Relaxed structures from a DFT study of Al on Mo's site paired with one Mo vacancy in Al5Mo (R-3c)

They can include metastable forms and reference structures, such as a clean host or a free molecule. Learned potentials proposed many of the starting structures, and made any amorphous part.

A periodic cell (Al161Mo30), relaxed in r2SCAN:
191
Lattice="9.8071 5.6621 8.7374 -9.8071 5.6621 8.7374 0 -11.3243 8.7374" pbc="T T T"
Al 0.831 -1.37 2.182
Al 0.767 1.419 2.2
Al -0.011 -2.855 4.285
Al -2.468 1.401 4.318
Al 2.445 1.423 4.317
Mo 2.435 -1.426 4.376
Al -0.008 0.012 4.426
Mo -4.914 2.826 4.403
Al 1.601 -5.7 6.536
Al -0.818 -4.289 6.53
Al -0.824 -1.452 6.52
Al -3.235 -0.03 6.543
Al 1.683 0.004 6.546
Al 1.59 -2.81 6.552
Al 4.051 -1.464 6.553
Al -0.86 1.467 6.554
Al 4.052 1.477 6.554
Al -3.316 2.748 6.582
Al 1.586 2.806 6.554
Al -5.678 4.244 6.573
Mo -0.018 -11.291 8.734
Al 0.055 -8.517 8.654
Mo 2.409 -7.069 8.739
Al -2.466 -4.216 8.711
Al 2.429 -4.242 8.679
Mo -0.031 -2.838 8.72
Al -4.895 0.032 8.683
Al 0.003 0.003 8.663
Al 4.907 0.002 8.66
Mo -7.337 1.385 8.737
Mo -2.459 1.382 8.749
Mo 2.441 1.425 8.721
Al -7.36 4.245 8.689
Al -2.465 4.229 8.704
Al 2.45 4.258 8.678
Al 7.351 4.255 8.666
Mo -0.009 5.665 8.749
Al 0.014 -5.631 8.791
Al -4.835 -2.896 8.818
Al -2.416 -1.391 8.781
Al 2.444 -1.42 8.788
Al -4.904 2.818 8.822
Al -0.013 2.838 8.797
Al 4.9 2.852 8.79
Mo -4.922 5.647 8.784
Al -1.625 -8.448 10.933
Al 3.273 -8.436 10.926
Al 0.783 -7.115 10.906
Al 3.176 -5.655 10.924
Al -1.764 -5.622 10.91
Al 0.795 -4.185 10.943
Al 5.75 -4.193 10.917
Al -1.651 -2.87 10.92
Al 3.282 -2.871 10.918
Al 0.763 -1.414 10.903
Al 5.684 -1.42 10.895
Al -6.475 -0.014 10.932
Al 3.292 0.041 10.888
Al -1.579 0.069 10.923
Al -4.045 1.34 10.949
Al 0.853 1.379 10.919
Al 5.747 1.387 10.889
Al -6.591 2.814 10.928
Al -1.677 2.83 10.926
Al 3.23 2.829 10.916
Al 8.12 2.832 10.902
Al -4.062 4.284 10.945
Al 0.845 4.293 10.919
Al 5.738 4.317 10.904
Al -6.521 5.61 10.942
Al -1.619 5.613 10.928
Al 3.301 5.634 10.911
Al 8.196 5.62 10.919
Al -4.145 7.087 10.937
Al 0.767 7.08 10.927
Al -4.084 -7.052 10.958
Al -6.431 -2.935 10.958
Al -4.099 -1.5 10.977
Al 0.042 -5.679 13.048
Al 4.886 -5.637 13.033
Al -7.354 -1.416 13.048
Al 2.486 -1.405 13.046
Mo 4.896 0 13.018
Al 0.034 2.819 13.048
Al -2.448 7.076 13.048
Al 2.452 7.067 13.049
Mo -0.025 -8.471 13.119
Mo 4.888 -8.483 13.117
Al -4.95 -5.668 13.077
Mo -7.323 -4.257 13.114
Al -2.483 -4.227 13.072
Mo 2.449 -4.24 13.104
Al 7.338 -1.402 13.06
Al -2.441 -1.341 13.066
Mo -4.886 0.004 13.144
Mo 0.005 -0.004 13.1
Al 7.347 1.411 13.129
Al -4.904 2.824 13.055
Al 4.909 2.822 13.055
Mo -2.442 4.233 13.12
Mo 2.459 4.254 13.082
Mo 7.369 4.26 13.061
Al 4.904 5.66 13.139
Al -2.494 -7.135 13.157
Al 2.439 -7.072 13.162
Al -4.939 -2.818 13.159
Al 0.063 -2.788 13.175
Al 4.89 -2.8 13.166
Al -7.351 1.403 13.162
Al -2.435 1.425 13.18
Al 2.478 1.402 13.16
Al -4.907 5.662 13.179
Al 0.003 5.656 13.165
Al 6.58 -2.844 15.248
Al 8.941 -1.341 15.243
Al 6.543 2.911 15.213
Al 4.124 -7.051 15.289
Al -0.815 -7.044 15.289
Al -8.195 -5.609 15.295
Al -3.316 -5.631 15.338
Al 1.611 -5.616 15.295
Al 6.504 -5.631 15.259
Al -5.693 -4.289 15.307
Al -0.863 -4.296 15.305
Al 8.948 -4.257 15.275
Al 4.063 -4.244 15.284
Al -8.081 -2.832 15.271
Al -3.242 -2.82 15.332
Al 1.733 -2.835 15.285
Al -5.755 -1.358 15.318
Al -0.871 -1.414 15.293
Al 1.578 -0.093 15.259
Al -3.303 -0.025 15.325
Al 6.486 0.011 15.272
Al -5.685 1.418 15.298
Al -0.747 1.401 15.292
Al 4.202 1.381 15.283
Al 1.697 2.826 15.298
Al -3.295 2.873 15.299
Al -0.805 4.178 15.294
Al 4.077 4.157 15.273
Al 1.694 5.638 15.283
Al -3.198 5.653 15.292
Al -0.831 7.123 15.287
Al 4.05 7.113 15.285
Al -3.296 8.447 15.283
Al 1.622 8.447 15.295
Al 4.133 -1.284 15.358
Al -0.012 -2.844 17.431
Al 4.815 -2.745 17.432
Al 2.519 1.252 17.381
Al -2.433 1.416 17.421
Al 0.016 5.65 17.413
Mo 4.909 -5.612 17.457
Al -7.346 -4.251 17.544
Al 7.337 -4.273 17.517
Al -2.466 -4.249 17.523
Al 2.434 -4.236 17.538
Al -4.922 -2.823 17.45
Mo 2.353 -1.478 17.456
Mo -2.469 -1.413 17.503
Al 7.347 -1.414 17.455
Al 0.002 -0.029 17.531
Mo -4.91 2.824 17.468
Mo 0.067 2.804 17.47
Al -2.43 4.24 17.532
Al 2.447 4.23 17.547
Mo -2.438 7.083 17.454
Al 0.005 8.491 17.532
Al -4.92 0.005 17.561
Mo 5.086 0.056 17.566
Al 3.324 -0.003 19.61
Al 0.862 7.013 19.645
Al 5.68 -4.178 19.657
Al -1.613 -2.792 19.666
Al 3.264 -2.794 19.681
Al -4.066 -1.451 19.678
Al 0.848 -1.44 19.662
Al -1.675 0.003 19.659
Al 0.894 1.427 19.654
Al -1.58 2.788 19.652
Al 0.776 4.231 19.663
Al -1.61 5.702 19.65
Mo 0.016 -2.822 21.848
Al 0.004 0.014 21.779
Mo -2.454 1.415 21.819
Mo 0.018 5.657 21.806
Al -2.447 -1.414 21.898
Al 2.463 -1.4 21.902
Al 0.007 2.83 21.886
Al -0.76 -1.402 24.026

A periodic cell (Al161Mo30), relaxed in r2SCAN:
191
Lattice="9.8071 5.6621 8.7374 -9.8071 5.6621 8.7374 0 -11.3243 8.7374" pbc="T T T"
Al -1.573 -0.071 2.19
Al 0.785 1.387 2.192
Al -0.002 -2.865 4.295
Al -2.446 1.373 4.321
Al 2.455 1.411 4.316
Mo 2.446 -1.429 4.379
Al 0.009 -0.014 4.433
Mo -4.896 2.808 4.389
Mo 0.014 2.803 4.395
Al -0.834 -1.478 6.531
Al -3.238 -0.029 6.549
Al -0.82 -4.295 6.555
Al 1.585 -2.816 6.557
Al 4.045 -1.461 6.562
Al 1.683 -0.004 6.553
Al -0.847 1.45 6.557
Al 4.062 1.47 6.56
Al -3.31 2.74 6.582
Al 1.606 2.794 6.563
Al -5.666 4.228 6.572
Al -0.791 4.251 6.564
Al 0.055 -8.553 8.662
Mo 2.408 -7.078 8.739
Al 2.404 -4.249 8.689
Mo -0.068 -2.857 8.726
Mo 4.891 -2.83 8.742
Al -4.87 0.018 8.702
Al -0.001 0.007 8.667
Al 4.902 0 8.672
Mo -7.331 1.401 8.732
Mo -2.447 1.427 8.74
Mo 2.445 1.417 8.732
Al -7.343 4.243 8.685
Al -2.455 4.236 8.704
Al 7.37 4.244 8.667
Al 2.462 4.26 8.682
Al -0.013 -5.647 8.801
Al -2.574 -4.284 8.764
Al -4.905 -2.88 8.782
Al -2.406 -1.355 8.779
Al 2.434 -1.425 8.798
Al -4.893 2.821 8.817
Al -0.002 2.841 8.802
Al 4.909 2.847 8.798
Mo -4.901 5.648 8.775
Mo 0.008 5.662 8.754
Al -1.609 -8.463 10.943
Al 3.28 -8.449 10.922
Al 0.791 -7.159 10.913
Al -4.072 -7.005 10.912
Al 3.149 -5.661 10.925
Al 5.742 -4.192 10.924
Al -1.763 -2.876 10.91
Al 3.267 -2.886 10.924
Al 0.737 -1.415 10.905
Al 5.671 -1.422 10.92
Al -6.454 -0.018 10.908
Al 3.285 0.038 10.911
Al 8.195 0.044 10.921
Al -1.602 0.058 10.929
Al -8.936 1.347 10.911
Al 0.845 1.381 10.922
Al 5.747 1.386 10.913
Al -6.574 2.809 10.927
Al -1.667 2.839 10.926
Al 3.227 2.835 10.919
Al 8.13 2.821 10.913
Al -8.953 4.267 10.922
Al -4.055 4.287 10.942
Al 0.858 4.304 10.92
Al 5.755 4.32 10.908
Al -6.512 5.608 10.934
Al -1.607 5.625 10.926
Al 3.314 5.648 10.908
Al -4.136 7.085 10.931
Al -1.783 -5.667 10.966
Al 0.723 -4.184 10.958
Al -4.082 -1.488 10.971
Al -4.036 1.366 10.951
Mo -4.167 -4.24 11.065
Al -0.002 -5.714 13.044
Al 4.88 -5.654 13.029
Al -7.331 -1.409 13.038
Al 2.457 -1.419 13.034
Al 0.021 2.839 13.043
Al -2.446 7.087 13.044
Al 2.467 7.091 13.031
Mo 4.897 -8.486 13.114
Al -4.921 -5.75 13.068
Mo 2.411 -4.253 13.096
Mo -7.265 -4.249 13.053
Al -2.501 -4.242 13.126
Al -4.908 -2.778 13.147
Al 7.351 -1.406 13.064
Al -2.43 -1.296 13.081
Mo -4.891 0.025 13.146
Mo 0.013 0.017 13.11
Mo 4.896 0.002 13.075
Al 7.354 1.414 13.142
Al -4.905 2.834 13.06
Al 4.91 2.846 13.059
Mo -2.442 4.246 13.118
Mo 7.365 4.246 13.083
Mo 2.459 4.263 13.085
Al 4.913 5.68 13.135
Al -2.462 -7.193 13.176
Al 2.437 -7.086 13.162
Al -0.009 -2.784 13.158
Al 4.879 -2.815 13.164
Al -7.344 1.4 13.159
Al -2.435 1.445 13.184
Al 2.454 1.41 13.15
Al -4.904 5.663 13.175
Al 0.007 5.675 13.156
Al 8.981 -1.385 15.242
Al 4.135 -7.064 15.292
Al -8.167 -5.605 15.268
Al -3.299 -5.648 15.334
Al 1.602 -5.633 15.287
Al 6.509 -5.624 15.261
Al -5.663 -4.303 15.282
Al -0.834 -4.301 15.318
Al 4.049 -4.278 15.273
Al 8.96 -4.261 15.275
Al 1.698 -2.85 15.275
Al -8.063 -2.847 15.255
Al -3.227 -2.804 15.325
Al 6.578 -2.831 15.264
Al -0.86 -1.385 15.298
Al -5.747 -1.347 15.318
Al 4.099 -1.317 15.339
Al 1.586 -0.102 15.252
Al -8.198 -0.049 15.275
Al -3.31 0.001 15.331
Al 6.5 0.004 15.279
Al -5.695 1.43 15.308
Al -0.75 1.422 15.295
Al 4.137 1.416 15.255
Al -3.3 2.884 15.303
Al 1.643 2.879 15.276
Al 6.509 2.884 15.268
Al -0.825 4.206 15.29
Al 4.067 4.225 15.26
Al -3.206 5.668 15.291
Al 1.685 5.68 15.271
Al -0.834 7.137 15.281
Al 4.061 7.112 15.282
Al -3.293 8.454 15.284
Al 1.633 8.468 15.28
Al 2.423 1.319 17.33
Al -4.918 -2.827 17.439
Al 0.005 -2.837 17.432
Al 4.85 -2.753 17.415
Mo 2.37 -1.47 17.434
Al -2.443 1.428 17.425
Al 0.004 5.669 17.412
Mo -9.786 -5.667 17.46
Mo 4.929 -5.604 17.46
Al -7.327 -4.261 17.52
Al 7.392 -4.313 17.533
Al -2.454 -4.245 17.517
Al 2.45 -4.237 17.534
Al 7.383 -1.466 17.462
Mo -2.466 -1.407 17.488
Al -0.02 -0.02 17.526
Mo 0.03 2.831 17.462
Al -2.444 4.25 17.538
Al 2.419 4.27 17.529
Mo -2.443 7.084 17.463
Al 0.015 8.491 17.529
Al -4.931 0.01 17.568
Al 3.364 0.037 19.458
Al 5.704 -4.16 19.644
Al 0.889 1.436 19.637
Al 3.299 2.771 19.622
Al 0.782 -4.233 19.661
Al -1.597 -2.782 19.656
Al 3.307 -2.749 19.652
Al -4.066 -1.458 19.669
Al 0.866 -1.427 19.65
Al -1.683 0.006 19.661
Al -1.59 2.792 19.66
Al 0.756 4.24 19.658
Mo 0.024 -2.806 21.841
Al 0.018 0.018 21.772
Mo -2.451 1.42 21.827
Mo 0.023 5.649 21.816
Al -2.443 -1.409 21.894
Al 2.489 -1.393 21.871
Al 0.032 2.819 21.878
Al -0.749 -1.396 24.016

A periodic cell (Al161Mo30), relaxed in r2SCAN:
191
Lattice="9.8071 5.6621 8.7374 -9.8071 5.6621 8.7374 0 -11.3243 8.7374" pbc="T T T"
Al -1.577 -0.073 2.198
Al 0.786 1.385 2.192
Al -0.003 -2.863 4.3
Al -2.453 1.353 4.326
Al 2.457 1.411 4.314
Mo -2.442 -1.433 4.366
Mo 2.45 -1.429 4.377
Al 0.011 -0.017 4.434
Mo 0.022 2.793 4.394
Mo -4.91 2.741 4.469
Al -0.826 -1.474 6.538
Al 1.59 -5.707 6.555
Al -0.819 -4.286 6.565
Al 1.592 -2.812 6.559
Al 4.047 -1.459 6.562
Al -3.236 -0.02 6.555
Al 1.683 -0.001 6.552
Al -0.841 1.45 6.559
Al 4.063 1.464 6.558
Al -3.308 2.734 6.605
Al 1.606 2.797 6.561
Al -5.659 4.244 6.557
Al 4.13 4.246 6.552
Al 0.073 -8.555 8.658
Mo 2.418 -7.077 8.737
Al 2.4 -4.25 8.692
Mo -0.044 -2.841 8.731
Mo 4.89 -2.833 8.737
Al -4.871 0.038 8.707
Al 0.006 0.013 8.671
Al 4.9 0.001 8.678
Mo -7.343 1.407 8.738
Mo -2.44 1.433 8.749
Mo 2.445 1.419 8.731
Al -7.342 4.242 8.681
Al -2.449 4.243 8.7
Al 7.368 4.234 8.674
Al 2.462 4.264 8.681
Mo -9.787 5.656 8.727
Mo 0.014 5.67 8.749
Al -0.039 -5.644 8.826
Al -2.528 -4.21 8.753
Al 2.437 -1.422 8.798
Al -2.392 -1.345 8.781
Al -4.897 2.831 8.827
Al -0.001 2.847 8.801
Al 4.91 2.845 8.801
Mo -4.895 5.649 8.761
Al -1.606 -8.47 10.948
Al 3.279 -8.446 10.918
Al 0.788 -7.155 10.912
Al 3.146 -5.659 10.923
Al 5.738 -4.198 10.916
Al -1.763 -2.879 10.913
Al 3.256 -2.889 10.918
Al 0.74 -1.414 10.91
Al 5.659 -1.42 10.914
Al -6.46 -0.003 10.908
Al 3.285 0.043 10.909
Al 8.184 0.044 10.921
Al -1.598 0.056 10.934
Al -8.945 1.349 10.917
Al 0.848 1.387 10.924
Al 5.743 1.386 10.912
Al -6.579 2.811 10.932
Al -1.662 2.846 10.926
Al 3.228 2.84 10.919
Al 8.124 2.817 10.919
Al -8.954 4.268 10.922
Al -4.05 4.292 10.939
Al 0.863 4.307 10.919
Al 5.76 4.331 10.918
Al -6.508 5.609 10.93
Al -1.599 5.631 10.922
Al 3.327 5.658 10.914
Al -2.022 -5.76 10.966
Mo -4.224 -4.163 10.974
Al 0.7 -4.197 10.959
Al -4.09 -1.464 10.964
Al -4.031 1.378 10.957
Al -4.826 -5.887 12.877
Al -0.049 -5.725 13.015
Al 4.881 -5.665 13.02
Al -7.354 -1.393 13.046
Al 2.451 -1.418 13.027
Al 0.022 2.84 13.045
Al -2.445 7.086 13.039
Al 2.476 7.097 13.024
Mo 4.898 -8.486 13.109
Mo -7.286 -4.233 13.066
Al -2.533 -4.247 13.096
Mo 2.407 -4.246 13.103
Al -4.929 -2.763 13.136
Al 4.88 -2.834 13.134
Al 7.341 -1.403 13.063
Al -2.433 -1.303 13.079
Mo -4.894 0.03 13.144
Mo 0.02 0.017 13.117
Mo 4.89 0.003 13.075
Al 2.457 1.412 13.149
Al 7.348 1.411 13.143
Al -4.906 2.837 13.062
Al 4.906 2.84 13.065
Mo -2.44 4.246 13.117
Mo 2.456 4.258 13.09
Al 4.908 5.664 13.142
Al -2.492 -7.256 13.151
Al 2.429 -7.081 13.162
Al -0.014 -2.787 13.159
Al -7.349 1.403 13.168
Al -2.432 1.445 13.187
Al -4.903 5.664 13.172
Al 0.009 5.676 13.154
Al -5.644 -4.33 15.232
Al 6.581 -2.847 15.238
Al -0.8 -7.069 15.286
Al -3.291 -5.661 15.305
Al -8.166 -5.605 15.271
Al 1.593 -5.627 15.285
Al 6.509 -5.638 15.26
Al -0.833 -4.294 15.309
Al 4.048 -4.303 15.261
Al 8.956 -4.268 15.278
Al -8.059 -2.845 15.26
Al -3.223 -2.814 15.31
Al 1.707 -2.841 15.294
Al -0.86 -1.392 15.296
Al 4.109 -1.363 15.285
Al 8.951 -1.37 15.264
Al -5.75 -1.344 15.314
Al 1.6 -0.098 15.26
Al -3.31 -0.004 15.329
Al 6.484 -0.003 15.291
Al -5.698 1.428 15.309
Al -0.752 1.417 15.3
Al 4.138 1.398 15.273
Al -3.301 2.881 15.301
Al 1.63 2.881 15.277
Al 6.509 2.889 15.275
Al -0.832 4.21 15.289
Al 4.05 4.224 15.265
Al -3.211 5.67 15.288
Al 1.671 5.684 15.271
Al -0.837 7.138 15.28
Al 4.046 7.103 15.304
Al -3.294 8.452 15.282
Al 1.632 8.469 15.284
Al 4.891 -2.859 17.392
Al -4.918 -2.834 17.42
Al 0.021 -2.834 17.431
Al -2.447 1.428 17.424
Al 2.383 1.366 17.353
Al -0.01 5.675 17.415
Mo 4.927 -5.635 17.456
Al -7.315 -4.263 17.515
Al 7.384 -4.331 17.537
Al -2.45 -4.248 17.503
Al 7.383 -1.525 17.487
Mo -2.454 -1.409 17.485
Mo 2.481 -1.421 17.454
Al -0.012 -0.02 17.533
Mo 0.006 2.839 17.466
Al 4.879 2.844 17.493
Al -2.453 4.251 17.535
Al 2.397 4.286 17.531
Mo -2.447 7.083 17.46
Al 0.01 8.493 17.531
Al 2.47 -4.226 17.561
Al 4.952 -0.085 17.647
Al -4.933 0.006 17.562
Al -1.585 -2.787 19.649
Al 0.896 -1.454 19.648
Al 3.255 0.079 19.593
Al 3.256 2.82 19.622
Al -4.132 -4.238 19.659
Al 0.798 -4.234 19.665
Al 5.721 -4.108 19.667
Al 3.464 -2.667 19.675
Al -4.064 -1.463 19.658
Al -1.68 0.001 19.659
Al 0.845 1.459 19.657
Al -1.61 2.797 19.662
Al 0.734 4.247 19.665
Mo 0.029 -2.805 21.841
Al 0.02 0.009 21.776
Mo -2.454 1.409 21.821
Mo 0.008 5.65 21.83
Al -2.439 -1.415 21.89
Al 2.503 -1.404 21.89
Al 0.016 2.826 21.889
Al -0.75 -1.398 24.019

A periodic cell (Al161Mo30), relaxed in r2SCAN:
191
Lattice="9.8071 5.6621 8.7374 -9.8071 5.6621 8.7374 0 -11.3243 8.7374" pbc="T T T"
Al -1.577 -0.076 2.196
Al 0.777 1.393 2.192
Al 0.003 -2.859 4.289
Al -2.448 1.362 4.331
Al 2.455 1.415 4.308
Al 0.009 -0.01 4.433
Mo 0.001 2.826 4.393
Al 1.6 -2.812 6.545
Al -0.822 -1.472 6.531
Al 1.688 -0.002 6.548
Al -0.805 -4.284 6.551
Al 4.051 -1.465 6.553
Al -3.234 -0.021 6.553
Al -0.842 1.459 6.559
Al 4.063 1.469 6.555
Al -3.317 2.724 6.597
Al 1.608 2.798 6.558
Al -7.323 4.24 8.649
Al 0.048 -8.548 8.664
Mo 2.408 -7.068 8.742
Al -2.5 -4.214 8.735
Al 2.411 -4.246 8.684
Mo -0.028 -2.834 8.72
Mo 4.889 -2.835 8.732
Al -4.868 0.024 8.703
Al 0.011 0.014 8.668
Al 4.901 0 8.673
Mo -7.341 1.395 8.738
Mo -2.439 1.426 8.746
Mo 2.447 1.421 8.729
Al -2.451 4.237 8.7
Al 7.371 4.239 8.671
Al 2.464 4.261 8.686
Al -0.015 -5.639 8.799
Al -4.899 -2.841 8.769
Al 2.441 -1.421 8.791
Al -2.387 -1.342 8.778
Al -4.903 2.83 8.808
Al 0.002 2.844 8.804
Al 4.909 2.845 8.797
Mo -4.896 5.654 8.751
Mo 0.018 5.673 8.758
Al 3.28 -8.445 10.913
Al 0.786 -7.152 10.911
Al 3.151 -5.656 10.924
Mo -4.145 -4.25 10.913
Al 5.735 -4.199 10.916
Al -1.748 -2.863 10.908
Al 3.266 -2.882 10.919
Al 0.745 -1.407 10.907
Al 5.664 -1.421 10.914
Al -6.457 -0.026 10.906
Al 3.286 0.042 10.906
Al 8.188 0.042 10.917
Al -1.597 0.056 10.93
Al -8.941 1.344 10.911
Al -4.037 1.364 10.946
Al 0.847 1.387 10.924
Al 5.744 1.382 10.91
Al -6.578 2.805 10.92
Al -1.668 2.84 10.925
Al 3.227 2.836 10.919
Al 8.128 2.816 10.913
Al -8.949 4.271 10.911
Al -4.055 4.286 10.929
Al 0.857 4.306 10.922
Al 5.757 4.309 10.915
Al -6.514 5.611 10.917
Al -1.606 5.626 10.921
Al 3.317 5.651 10.919
Al -1.633 -8.455 10.969
Al -1.787 -5.661 10.96
Al 0.729 -4.176 10.953
Al -4.085 -1.495 10.962
Al -4.109 -6.962 11.173
Al 0.004 -5.699 13.048
Al 4.881 -5.659 13.026
Al -7.348 -1.415 13.036
Al 2.45 -1.416 13.03
Al 0.018 2.837 13.044
Al -2.445 7.087 13.04
Al 2.463 7.085 13.045
Mo 4.895 -8.487 13.106
Al -2.528 -4.261 13.101
Mo -7.361 -4.205 13.088
Mo 2.409 -4.243 13.103
Mo 7.345 -4.244 13.093
Al -4.931 -2.837 13.108
Al 4.887 -2.828 13.141
Al 7.342 -1.403 13.069
Al -2.432 -1.313 13.079
Mo -4.886 0.001 13.136
Mo 0.017 0.016 13.118
Mo 4.889 0.002 13.075
Al 2.453 1.412 13.148
Al 7.351 1.41 13.139
Al -4.904 2.829 13.053
Al 4.904 2.838 13.065
Mo -7.355 4.239 13.103
Mo -2.445 4.244 13.111
Mo 7.364 4.228 13.102
Mo 2.45 4.257 13.088
Al 4.908 5.662 13.144
Mo 4.916 8.367 13.15
Al -2.496 -7.179 13.241
Al 2.434 -7.079 13.161
Al -0.012 -2.784 13.157
Al -7.342 1.394 13.157
Al -2.436 1.437 13.185
Al -4.904 5.663 13.171
Al 0.005 5.675 13.159
Al -5.615 -7.045 15.227
Al -5.671 -4.315 15.221
Al -0.777 -7.061 15.312
Al 4.134 -7.069 15.29
Al -8.166 -5.604 15.265
Al -3.27 -5.646 15.339
Al 1.613 -5.62 15.298
Al 6.51 -5.631 15.266
Al -0.821 -4.281 15.32
Al 4.056 -4.285 15.269
Al 8.964 -4.267 15.276
Al -8.082 -2.833 15.272
Al -3.226 -2.817 15.314
Al 1.702 -2.835 15.296
Al 6.579 -2.839 15.267
Al -5.75 -1.371 15.298
Al -0.862 -1.392 15.3
Al 4.097 -1.369 15.284
Al 8.955 -1.369 15.263
Al 1.597 -0.089 15.266
Al -8.204 -0.046 15.277
Al -3.31 -0.012 15.328
Al 6.483 -0.006 15.289
Al -5.69 1.416 15.298
Al -0.758 1.414 15.299
Al 4.131 1.416 15.261
Al -3.301 2.879 15.297
Al 1.631 2.871 15.281
Al 6.507 2.888 15.272
Al -0.832 4.206 15.287
Al 4.049 4.218 15.267
Al -3.21 5.669 15.285
Al 1.673 5.672 15.281
Al -0.833 7.139 15.282
Al 4.045 7.106 15.301
Al -3.292 8.454 15.281
Al 1.645 8.473 15.27
Al -4.922 -2.837 17.414
Al 0.018 -2.824 17.439
Al 4.875 -2.815 17.435
Al -2.451 1.426 17.425
Al 2.387 1.353 17.379
Al -0.008 5.668 17.413
Mo -9.788 -5.666 17.463
Mo 4.926 -5.614 17.464
Al -7.327 -4.258 17.513
Al 7.396 -4.319 17.538
Al -2.445 -4.238 17.519
Al 2.46 -4.23 17.549
Al 7.359 -1.486 17.514
Mo -2.458 -1.408 17.492
Mo 2.455 -1.422 17.462
Al -0.018 -0.019 17.538
Mo -0.002 2.835 17.463
Al -2.453 4.249 17.533
Al 2.405 4.257 17.542
Mo -2.449 7.084 17.458
Al 0.019 8.491 17.527
Al -4.935 -0.001 17.558
Al 4.868 -0.019 17.567
Al 3.289 2.76 19.633
Al -4.133 -4.236 19.656
Al 0.785 -4.234 19.67
Al 5.723 -4.181 19.658
Al -1.588 -2.778 19.659
Al 3.323 -2.753 19.691
Al -4.067 -1.46 19.661
Al 0.889 -1.431 19.669
Al -1.685 0.008 19.665
Al 3.299 0.051 19.684
Al 0.845 1.455 19.655
Al -1.612 2.799 19.664
Al 0.741 4.241 19.661
Mo 0.024 -2.808 21.845
Al 0.018 0.012 21.781
Mo 0.01 5.656 21.822
Al -2.442 -1.409 21.896
Al 2.584 -1.352 21.895
Al 0.016 2.832 21.889
Al -0.746 -1.399 24.02
